Relaxed structures from a DFT study of an In dangling bond (backed by two P and one O) near the interface of Al2O3 on In-terminated InP(001)

They can include metastable forms and reference structures, such as a clean host or a free molecule. Learned potentials proposed many of the starting structures, and made any amorphous part.

A periodic cell (Al58HIn56O98P48, charge +1), relaxed in r2SCAN:
261
Lattice="11.8136 0 0 0 11.8136 0 0.3338 0.4991 31.6408" pbc="T T T"
In 8.982 3.037 0.136
O 7.866 10.806 0.121
In 11.441 6.277 0.156
In 2.438 3.284 0.313
In 0.305 11.708 0.259
In 6.046 11.785 0.459
In 8.769 9.104 0.874
In 2.929 9.017 0.975
P 4.451 4.557 1.357
P 7.407 1.732 1.676
P 10.243 4.618 1.714
P 1.336 7.347 1.809
P 7.194 7.374 1.788
P 1.404 1.571 1.857
P 10.502 10.59 1.933
P 4.511 10.583 2.047
In 5.849 3.177 3.107
In 3.006 5.935 3.137
In 8.891 0.249 3.223
In 11.721 3.141 3.228
In 8.782 6.021 3.267
In 2.935 0.248 3.413
In 5.905 8.927 3.397
In 11.842 8.983 3.35
P 4.494 1.722 4.732
P 1.502 4.542 4.67
P 7.298 4.566 4.718
P 4.349 7.457 4.73
P 10.306 7.496 4.725
P 7.448 10.499 4.69
P 10.302 1.693 4.767
P 1.501 10.483 4.796
In 5.952 0.163 6.18
In 11.803 0.183 6.212
In 2.967 3.132 6.226
In 8.812 3.142 6.232
In 11.845 6.049 6.173
In 5.89 6.061 6.23
In 8.89 9.029 6.213
In 2.96 8.999 6.256
P 1.49 1.648 7.677
P 7.383 1.636 7.703
P 4.426 4.601 7.71
P 10.346 4.604 7.662
P 1.467 7.532 7.691
P 7.384 7.565 7.664
P 4.463 10.508 7.663
P 10.347 10.511 7.686
In 8.89 6.107 9.143
In 2.978 0.174 9.154
In 8.885 0.177 9.178
In 5.92 3.135 9.179
In 11.824 3.131 9.158
In 2.964 6.086 9.179
In 5.93 9.046 9.169
In 11.822 9.036 9.166
P 4.44 1.663 10.635
P 10.37 1.652 10.644
P 1.467 4.632 10.634
P 7.416 4.635 10.618
P 4.463 7.55 10.636
P 10.361 7.559 10.646
P 1.479 10.529 10.624
P 7.409 10.514 10.643
In 5.964 0.225 12.107
In 2.962 3.167 12.089
In 8.914 3.179 12.093
In 5.968 6.107 12.14
In 2.948 9.024 12.065
In 8.888 9.038 12.119
In 11.835 6.1 12.159
In 11.839 11.997 12.156
P 4.446 10.507 13.47
P 1.478 1.743 13.584
P 7.442 1.734 13.562
P 4.461 4.617 13.572
P 10.376 4.607 13.636
P 7.476 7.548 13.639
P 1.497 7.604 13.62
P 10.329 10.514 13.613
In 3.023 12.037 14.903
In 2.994 6.092 15.043
In 5.983 9.147 14.964
In 8.908 0.274 15.064
In 5.93 3.152 15.071
In 11.757 9.005 15.121
In 11.831 3.164 15.181
In 8.938 6.048 15.176
P 4.623 1.449 16.449
P 4.604 7.563 16.431
P 1.402 10.721 16.362
P 7.271 10.75 16.461
P 7.41 4.554 16.64
P 1.556 4.679 16.588
P 10.395 1.621 16.662
P 10.479 7.428 16.739
In 2.974 9.109 17.436
In 8.818 9.114 17.542
In 3.044 2.925 17.66
In 6.321 6.43 17.96
In 0.338 0.417 18.181
In 8.832 2.975 18.166
O 1.486 7.946 18.345
In 0.468 6.16 18.446
In 6.034 0.343 18.458
O 7.286 8.112 18.6
O 1.496 2.026 18.786
O 7.755 1.402 19.155
O 4.432 3.314 19.155
H 9.609 4.051 19.278
O 2.657 10.155 19.287
O 8.602 10.249 19.353
O 3.358 5.991 19.656
Al 1.291 8.999 19.726
O 4.299 0.687 19.763
O 5.611 10.253 19.799
O 0.678 4.604 19.906
Al 7.118 9.304 19.912
Al 4.578 4.824 19.99
O 6.058 5.822 19.966
O 11.396 9.354 19.967
O 11.524 11.796 20.11
Al 1.096 2.924 20.238
Al 10.075 10.674 20.316
Al 3.949 10.848 20.31
O 11.715 6.964 20.623
Al 4.351 2.234 20.749
Al 7.926 1.433 20.965
O 11.384 2.48 21.015
O 6.219 2.19 21.14
Al 3.058 6.812 21.128
O 2.243 8.334 21.081
O 2.57 2.941 21.225
O 9.495 0.471 21.337
Al 0.417 5.51 21.389
O 7.133 8.252 21.385
Al 6.175 6.729 21.527
Al 10.942 8.357 21.486
O 4.722 4.031 21.587
O 9.552 9.57 21.606
O 8.5 3.078 21.705
Al 11.351 0.808 21.788
O 3.154 10.659 21.972
Al 10.228 3.277 22.137
Al 6.665 3.697 22.125
O 2.083 5.658 22.129
O 4.51 6.918 22.128
O 7.27 11.982 22.169
O 4.236 1.185 22.361
O 10.895 4.907 22.395
O 1.213 0.923 22.559
Al 3.043 4.087 22.583
O 6.89 5.463 22.556
O 9.837 7.41 22.625
Al 2.138 9.266 22.6
Al 8.448 8.599 22.677
O 0.318 9.088 22.667
Al 5.911 1.096 22.829
Al 8.921 11.556 23.02
Al 2.82 12.128 23.012
O 10.817 11.507 23.22
O 10.939 2.343 23.47
O 6.452 2.71 23.587
Al 10.221 6.047 23.636
O 1.591 3.744 23.767
O 2.865 8.126 23.772
O 4.122 4.758 23.877
O 8.528 10.016 23.86
Al 0.993 2.068 23.952
Al 3.805 6.585 23.959
O 7.591 7.746 24.031
Al 11.754 10.26 23.965
O 8.778 1.142 24.185
Al 7.189 6.059 24.246
O 1.776 10.372 24.215
O 8.906 5.232 24.451
O 6.088 0.48 24.624
O 2.763 1.232 24.563
O 11.698 6.393 24.581
Al 7.274 1.78 24.818
O 5.305 6.889 24.833
Al 1.161 5.135 24.856
Al 10.254 1.678 25.107
Al 2.393 9.011 25.231
Al 8.163 9.001 25.289
O 12.043 1.475 25.43
Al 5.028 4.543 25.368
O 6.758 4.794 25.417
O 2.593 5.993 25.377
O 10.992 9.617 25.416
O 6.355 9.625 25.592
O 9.441 7.643 25.745
Al 8.487 4.169 25.892
Al 11.357 7.808 25.852
O 10.18 3.351 25.997
Al 5.406 8.211 26.02
Al 3.685 1.414 26.057
Al 6.067 11.288 26.096
O 4.629 2.965 26.15
O 7.787 2.543 26.267
O 3.729 8.799 26.343
O 1.034 4.324 26.45
O 1.239 8.363 26.373
O 9.731 0.522 26.526
O 4.561 11.866 26.809
O 8.588 9.774 26.9
Al 10.265 10.563 26.887
Al 0.763 1.021 26.999
O 4.518 5.359 26.976
Al 2.628 5.146 27.114
Al 11.409 3.638 27.235
O 11.098 6.584 27.181
Al 9.333 6.684 27.214
O 6.572 7.505 27.219
O 2.397 1.496 27.326
O 12.068 11.226 27.25
O 8.651 5.089 27.429
O 6.927 12.143 27.446
Al 8.42 1.333 27.604
Al 2.604 8.135 27.73
Al 4.837 3.692 27.881
O 11.607 2.059 28.099
O 1.939 6.471 28.099
Al 5.566 6.371 28.226
Al 7.667 8.89 28.243
O 3.1 3.861 28.341
O 10.814 9.488 28.438
Al 12.095 6.197 28.54
O 4.166 7.586 28.514
O 6.18 4.674 28.633
O 8.852 7.506 28.641
O 6.111 9.728 28.629
Al 5.375 12.237 28.565
O 4.902 2.164 28.73
O 8.614 2.719 28.77
O 11.65 4.498 28.81
O 2.024 9.579 28.845
Al 0.431 10.404 28.768
Al 3.082 2.009 28.928
Al 7.91 4.293 28.888
O 9.219 12.158 29.072
Al 10.67 1.258 29.416
O 3.662 12.032 29.384
Al 5.177 8.597 29.55
Al 10.02 8.421 29.663
O 11.515 7.196 29.789
O 8.485 9.564 29.77
O 6.128 7.131 29.901
O 11.851 11.777 29.906
Al 3.019 10.563 29.985
Al 8.031 11.228 29.991
O 6.436 12.057 30.04
Al 0.522 3.545 30.151
O 1.966 2.461 30.275
O 8.141 4.845 30.602
O 10.936 2.497 30.729
O 4.183 9.423 30.699
O 1.105 4.831 31.227
O 10.288 8.368 31.438
O 2.084 10.802 31.455
In 6.775 6.179 31.58

A periodic cell (Al58HIn56O98P48, net moment 1 μB), relaxed in r2SCAN:
261
Lattice="11.8136 0 0 0 11.8136 0 0.3338 0.4991 31.6408" pbc="T T T"
O 7.574 10.59 0.008
In 11.472 6.216 0.215
In 0.176 11.716 0.189
In 9.015 3.061 0.253
In 5.983 0.011 0.389
In 2.357 3.268 0.406
In 8.669 9.01 0.736
In 2.874 9.082 0.974
P 4.345 4.588 1.378
P 7.363 1.718 1.673
P 10.228 4.64 1.822
P 1.315 7.388 1.833
P 7.083 7.399 1.813
P 10.364 10.558 1.838
P 1.273 1.528 1.865
P 4.455 10.654 2.04
In 5.769 3.198 3.063
In 8.827 0.22 3.212
In 2.943 5.926 3.158
In 11.681 3.132 3.291
In 8.684 6.077 3.266
In 11.74 9.018 3.301
In 2.854 0.265 3.411
In 5.881 8.997 3.383
P 4.424 1.745 4.731
P 1.433 4.568 4.728
P 7.231 4.565 4.711
P 4.304 7.499 4.717
P 10.242 7.527 4.732
P 7.382 10.548 4.746
P 10.23 1.671 4.781
P 1.416 10.488 4.787
In 5.878 0.21 6.194
In 11.747 0.188 6.22
In 2.921 3.155 6.235
In 8.744 3.15 6.218
In 5.831 6.085 6.202
In 11.767 6.078 6.185
In 2.897 9.007 6.232
In 8.833 9.053 6.218
P 1.441 1.66 7.686
P 7.325 1.664 7.728
P 4.385 4.627 7.719
P 10.277 4.614 7.671
P 1.413 7.552 7.704
P 7.331 7.574 7.669
P 4.395 10.523 7.664
P 10.296 10.522 7.711
In 11.775 3.15 9.148
In 8.834 6.121 9.144
In 2.929 0.189 9.155
In 8.834 0.198 9.179
In 5.875 3.169 9.188
In 2.917 6.107 9.174
In 5.877 9.064 9.152
In 11.778 9.054 9.175
P 4.399 1.679 10.642
P 1.425 4.647 10.638
P 7.376 4.655 10.644
P 4.423 7.567 10.642
P 1.439 10.544 10.642
P 7.362 10.525 10.646
P 10.33 1.669 10.652
P 10.318 7.57 10.655
In 5.928 0.244 12.104
In 2.925 3.185 12.085
In 8.883 3.198 12.095
In 5.93 6.133 12.145
In 2.916 9.042 12.066
In 8.85 9.055 12.115
In 11.802 0.203 12.158
In 11.8 6.116 12.157
P 4.418 10.522 13.48
P 7.418 1.745 13.568
P 1.451 1.757 13.59
P 4.429 4.631 13.576
P 10.351 4.621 13.647
P 1.468 7.618 13.626
P 10.295 10.528 13.621
P 7.448 7.566 13.651
In 2.997 0.239 14.906
In 2.97 6.11 15.043
In 5.962 9.168 14.968
In 8.889 0.295 15.071
In 5.907 3.169 15.063
In 11.734 9.023 15.118
In 11.815 3.179 15.181
In 8.911 6.061 15.177
P 4.616 1.456 16.444
P 4.587 7.579 16.434
P 1.378 10.735 16.372
P 7.264 10.758 16.475
P 7.385 4.567 16.645
P 1.544 4.691 16.592
P 10.388 1.635 16.67
P 10.463 7.438 16.744
In 2.955 9.123 17.433
In 3.048 2.942 17.649
In 8.815 9.128 17.555
In 6.309 6.456 17.96
In 0.331 0.436 18.196
In 8.83 3 18.16
In 0.443 6.172 18.439
O 1.486 7.946 18.36
In 6.045 0.355 18.451
O 7.285 8.125 18.617
O 1.515 2.034 18.786
O 7.783 1.399 19.143
O 4.446 3.318 19.147
H 9.612 4.09 19.257
O 2.663 10.154 19.295
O 8.623 10.245 19.381
O 4.308 0.686 19.747
O 3.416 6.011 19.656
Al 1.301 8.995 19.743
O 5.622 10.253 19.819
O 0.721 4.622 19.902
Al 7.131 9.313 19.934
Al 4.615 4.823 19.985
O 6.096 5.821 19.969
O 11.405 9.354 19.992
O 11.548 11.798 20.128
Al 1.122 2.937 20.234
Al 10.1 10.68 20.34
Al 3.962 10.849 20.308
O 11.736 6.975 20.643
Al 4.367 2.233 20.735
Al 7.959 1.419 20.953
O 11.402 2.49 20.984
O 6.244 2.173 21.117
Al 3.105 6.825 21.127
O 2.269 8.336 21.091
O 2.597 2.954 21.225
O 9.523 0.469 21.346
Al 0.466 5.521 21.388
O 7.165 8.252 21.403
Al 6.211 6.726 21.529
Al 10.961 8.365 21.511
O 4.764 4.025 21.578
O 8.527 3.075 21.68
O 9.57 9.591 21.651
Al 11.363 0.834 21.816
O 3.18 10.66 21.974
Al 10.256 3.283 22.115
Al 6.69 3.683 22.103
O 2.131 5.67 22.125
O 4.553 6.943 22.138
O 7.293 11.952 22.138
O 4.26 1.181 22.336
O 10.944 4.904 22.387
O 1.239 0.92 22.547
O 6.938 5.45 22.537
Al 3.08 4.093 22.589
O 9.857 7.408 22.642
Al 2.164 9.272 22.609
Al 8.465 8.593 22.706
O 0.347 9.091 22.68
Al 5.939 1.084 22.788
Al 8.938 11.518 23.017
Al 2.845 12.135 23.002
O 10.832 11.498 23.245
O 10.969 2.297 23.416
O 6.492 2.691 23.556
Al 10.29 6.043 23.635
O 1.615 3.749 23.762
O 2.892 8.138 23.785
O 4.163 4.788 23.855
Al 3.824 6.6 23.949
O 8.526 9.994 23.899
Al 1.038 2.061 23.951
Al 11.785 10.26 23.984
O 7.597 7.713 24.054
O 8.788 1.125 24.16
Al 7.323 5.998 24.209
O 1.811 10.39 24.216
O 8.98 5.173 24.399
O 2.784 1.288 24.528
O 6.095 0.458 24.565
O 11.762 6.389 24.574
Al 7.283 1.757 24.796
Al 1.203 5.118 24.878
O 5.277 6.837 24.924
Al 10.289 1.616 25.067
Al 2.434 9.038 25.243
Al 8.182 8.961 25.333
O 12.07 1.43 25.405
Al 5.059 4.717 25.389
O 6.822 4.797 25.403
O 2.646 5.964 25.397
O 11.025 9.58 25.415
O 6.358 9.604 25.64
O 9.49 7.575 25.74
Al 8.544 4.104 25.848
O 10.225 3.296 25.927
Al 11.425 7.797 25.865
Al 3.667 1.523 26.04
Al 6.003 11.286 26.03
O 4.62 3.08 26.126
Al 5.424 8.179 26.094
O 7.799 2.498 26.259
O 1.296 8.361 26.37
O 3.768 8.849 26.352
O 9.746 0.44 26.472
O 1.053 4.324 26.465
O 4.52 11.929 26.745
O 8.645 9.69 26.94
Al 10.314 10.505 26.91
Al 0.747 1.026 27.014
Al 2.668 5.173 27.134
O 4.581 5.436 27.061
Al 11.406 3.626 27.227
Al 9.441 6.607 27.209
O 11.2 6.564 27.182
O 12.096 11.212 27.242
O 2.374 1.577 27.299
O 6.654 7.531 27.283
O 8.783 4.999 27.378
O 6.87 12.102 27.375
Al 8.421 1.184 27.538
Al 2.662 8.188 27.766
Al 4.88 3.747 27.871
O 11.563 2.047 28.081
O 2.024 6.508 28.124
O 3.132 3.911 28.348
Al 5.671 6.373 28.304
Al 7.836 8.757 28.313
O 10.904 9.409 28.412
Al 5.327 0.519 28.512
O 4.286 7.717 28.507
O 6.33 4.622 28.574
Al 0.367 6.18 28.564
O 4.881 2.219 28.688
O 8.878 2.58 28.665
O 8.982 7.384 28.664
Al 8.073 4.158 28.823
O 11.677 4.488 28.801
O 2.044 9.617 28.841
Al 0.429 10.441 28.795
Al 3.056 2.081 28.911
O 6.433 9.732 28.949
O 9.072 11.998 29.006
O 3.636 12.072 29.322
Al 10.412 1.337 29.35
Al 10.159 8.336 29.697
Al 5.287 8.601 29.67
O 11.648 7.187 29.821
O 8.696 9.448 29.834
Al 7.79 10.996 29.857
O 11.703 11.815 29.858
O 6.153 7.063 29.962
Al 3.033 10.604 29.974
O 6.367 12.161 29.962
Al 0.468 3.506 30.165
O 1.942 2.474 30.263
O 8.378 4.718 30.465
O 10.876 2.475 30.739
O 4.209 9.485 30.706
O 1.029 4.791 31.257
O 2.035 10.849 31.399
O 10.325 8.234 31.494
In 6.927 5.995 31.59

A periodic cell (Al58HIn56O98P48, net moment 1 μB), relaxed in r2SCAN:
261
Lattice="11.8136 0 0 0 11.8136 0 0.3338 0.4991 31.6408" pbc="T T T"
O 7.875 10.8 0.092
In 9.029 3.092 0.224
In 11.424 6.292 0.186
In 0.258 11.759 0.181
In 2.391 3.326 0.394
In 6.072 11.799 0.443
In 8.768 9.114 0.928
In 2.901 9.057 0.976
P 4.384 4.644 1.374
P 7.392 1.766 1.687
P 10.238 4.68 1.796
P 1.305 7.398 1.835
P 7.119 7.465 1.815
P 1.328 1.577 1.866
P 10.49 10.645 1.93
P 4.489 10.637 2.032
In 5.792 3.245 3.065
In 8.865 0.28 3.236
In 2.957 5.948 3.155
In 11.709 3.177 3.276
In 8.705 6.11 3.268
In 2.905 0.292 3.399
In 5.904 9.015 3.423
In 11.81 9.04 3.357
P 4.461 1.774 4.729
P 1.456 4.595 4.732
P 7.258 4.601 4.716
P 4.317 7.516 4.729
P 10.269 7.551 4.742
P 10.269 1.727 4.794
P 1.482 10.527 4.811
P 7.415 10.585 4.753
In 5.909 0.241 6.203
In 11.781 0.221 6.221
In 2.945 3.174 6.235
In 8.772 3.19 6.231
In 5.852 6.109 6.213
In 11.792 6.102 6.197
In 8.859 9.08 6.226
In 2.938 9.034 6.261
P 1.468 1.686 7.695
P 7.355 1.695 7.734
P 4.406 4.645 7.722
P 10.304 4.644 7.686
P 1.438 7.577 7.712
P 7.353 7.6 7.674
P 4.433 10.553 7.679
P 10.326 10.552 7.709
In 2.952 0.211 9.165
In 8.859 0.22 9.182
In 5.895 3.189 9.196
In 11.798 3.171 9.159
In 2.938 6.125 9.181
In 8.853 6.147 9.154
In 5.905 9.085 9.167
In 11.799 9.077 9.18
P 4.42 1.699 10.65
P 1.447 4.665 10.645
P 7.395 4.675 10.648
P 4.444 7.584 10.646
P 1.459 10.564 10.646
P 10.351 1.687 10.658
P 10.339 7.593 10.661
P 7.389 10.547 10.652
In 5.946 0.258 12.11
In 2.941 3.2 12.094
In 8.898 3.212 12.1
In 2.931 9.054 12.07
In 8.868 9.072 12.125
In 11.818 0.217 12.165
In 5.945 6.146 12.152
In 11.815 6.131 12.163
P 4.433 10.534 13.48
P 1.464 1.771 13.596
P 7.432 1.759 13.571
P 4.444 4.644 13.582
P 10.365 4.633 13.649
P 1.483 7.629 13.629
P 10.312 10.542 13.627
P 7.464 7.578 13.653
In 3.009 0.248 14.908
In 2.978 6.117 15.049
In 5.971 9.175 14.97
In 8.897 0.304 15.075
In 5.918 3.176 15.07
In 11.745 9.028 15.124
In 11.821 3.188 15.189
In 8.925 6.071 15.182
P 4.623 1.464 16.447
P 4.597 7.582 16.434
P 1.391 10.739 16.371
P 7.269 10.767 16.472
P 7.401 4.57 16.646
P 1.551 4.696 16.597
P 10.392 1.643 16.675
P 10.475 7.444 16.745
In 2.965 9.125 17.434
In 8.817 9.128 17.545
In 3.045 2.939 17.654
In 6.311 6.446 17.961
In 0.328 0.428 18.195
In 8.83 2.997 18.174
O 1.492 7.948 18.351
In 6.04 0.351 18.456
In 0.459 6.17 18.455
O 7.288 8.12 18.601
O 1.508 2.027 18.781
O 7.772 1.401 19.15
O 4.44 3.309 19.152
H 9.6 4.084 19.281
O 2.666 10.152 19.296
O 8.617 10.248 19.366
O 3.381 5.989 19.659
Al 1.305 8.996 19.736
O 4.306 0.679 19.755
O 5.621 10.248 19.81
O 0.701 4.603 19.905
Al 7.129 9.305 19.921
Al 4.595 4.816 19.99
O 6.073 5.817 19.965
O 11.41 9.347 19.979
O 11.539 11.791 20.125
Al 1.109 2.921 20.233
Al 10.094 10.671 20.33
Al 3.963 10.841 20.314
O 11.726 6.954 20.626
Al 4.359 2.224 20.744
Al 7.942 1.417 20.961
O 11.39 2.476 20.988
O 6.231 2.173 21.13
Al 3.078 6.803 21.134
O 2.257 8.322 21.086
O 2.582 2.932 21.224
O 9.509 0.46 21.344
Al 0.438 5.501 21.391
O 7.15 8.241 21.384
Al 6.191 6.718 21.53
Al 10.957 8.35 21.493
O 4.738 4.016 21.583
O 9.564 9.565 21.617
O 8.512 3.065 21.695
Al 11.356 0.82 21.817
O 3.176 10.638 21.977
Al 10.242 3.268 22.119
Al 6.675 3.676 22.122
O 2.103 5.647 22.129
O 4.529 6.909 22.134
O 7.278 11.952 22.146
O 4.248 1.165 22.346
O 10.916 4.891 22.392
O 6.901 5.442 22.546
O 1.234 0.902 22.552
Al 3.058 4.074 22.585
O 9.855 7.397 22.623
Al 2.154 9.25 22.61
Al 8.461 8.581 22.68
O 0.334 9.074 22.672
Al 5.923 1.07 22.812
Al 8.926 11.526 23.017
Al 2.837 12.107 23.009
O 10.822 11.485 23.237
O 10.964 2.284 23.417
O 6.462 2.681 23.575
Al 10.245 6.035 23.636
O 1.605 3.727 23.764
O 2.878 8.106 23.78
O 4.14 4.741 23.874
O 8.527 9.992 23.865
Al 1.035 2.04 23.955
Al 3.819 6.566 23.97
O 7.598 7.715 24.02
Al 11.768 10.241 23.978
O 8.777 1.132 24.158
Al 7.214 6.027 24.236
O 1.795 10.357 24.217
O 8.923 5.194 24.407
O 6.094 0.442 24.595
O 2.78 1.229 24.55
O 11.726 6.367 24.577
Al 7.271 1.749 24.813
Al 1.187 5.11 24.87
O 5.313 6.85 24.856
Al 10.281 1.624 25.064
Al 2.411 8.997 25.239
Al 8.166 8.962 25.292
O 12.064 1.427 25.409
Al 5.046 4.544 25.376
O 6.785 4.756 25.397
O 2.624 5.963 25.393
O 11.006 9.575 25.415
O 6.352 9.581 25.588
O 9.46 7.592 25.722
Al 8.524 4.121 25.84
O 10.213 3.308 25.922
Al 11.383 7.779 25.852
Al 3.68 1.408 26.063
O 4.646 2.947 26.137
Al 5.41 8.171 26.056
Al 6.043 11.247 26.064
O 7.803 2.505 26.264
O 1.259 8.331 26.366
O 3.741 8.789 26.351
O 9.743 0.452 26.459
O 1.052 4.297 26.452
O 4.543 11.835 26.779
O 8.597 9.719 26.898
Al 10.278 10.513 26.898
Al 0.753 1 27.006
O 4.559 5.33 27.002
Al 2.65 5.123 27.143
Al 11.403 3.622 27.214
Al 9.364 6.647 27.205
O 11.128 6.569 27.183
O 6.612 7.457 27.211
O 12.072 11.195 27.242
O 2.391 1.489 27.324
O 8.74 5.022 27.372
O 6.909 12.102 27.396
Al 8.443 1.218 27.53
Al 2.611 8.118 27.744
Al 4.882 3.653 27.877
O 11.586 2.048 28.062
O 1.946 6.451 28.115
Al 5.634 6.314 28.244
Al 7.669 8.83 28.244
O 3.14 3.838 28.346
O 4.191 7.552 28.493
O 10.813 9.467 28.452
Al 5.365 12.194 28.55
O 6.3 4.579 28.571
Al 12.101 6.178 28.564
O 8.873 7.459 28.63
O 6.11 9.672 28.63
O 4.91 2.121 28.712
O 8.876 2.604 28.673
Al 8.055 4.169 28.813
O 11.662 4.474 28.795
O 2 9.566 28.84
Al 0.401 10.431 28.799
Al 3.081 1.999 28.936
O 9.184 12.046 28.995
Al 10.496 1.376 29.355
O 3.659 12.002 29.363
Al 5.183 8.538 29.571
Al 10.012 8.395 29.678
O 11.501 7.175 29.807
O 8.463 9.496 29.772
O 6.143 7.064 29.891
O 11.757 11.837 29.866
Al 3.01 10.537 29.972
Al 8.016 11.162 29.975
O 6.435 12.025 30.015
Al 0.511 3.532 30.161
O 1.956 2.453 30.277
O 8.371 4.748 30.45
O 10.915 2.507 30.741
O 4.161 9.387 30.693
O 1.062 4.833 31.234
O 2.045 10.818 31.415
In 6.947 6.074 31.538
O 10.277 8.378 31.456
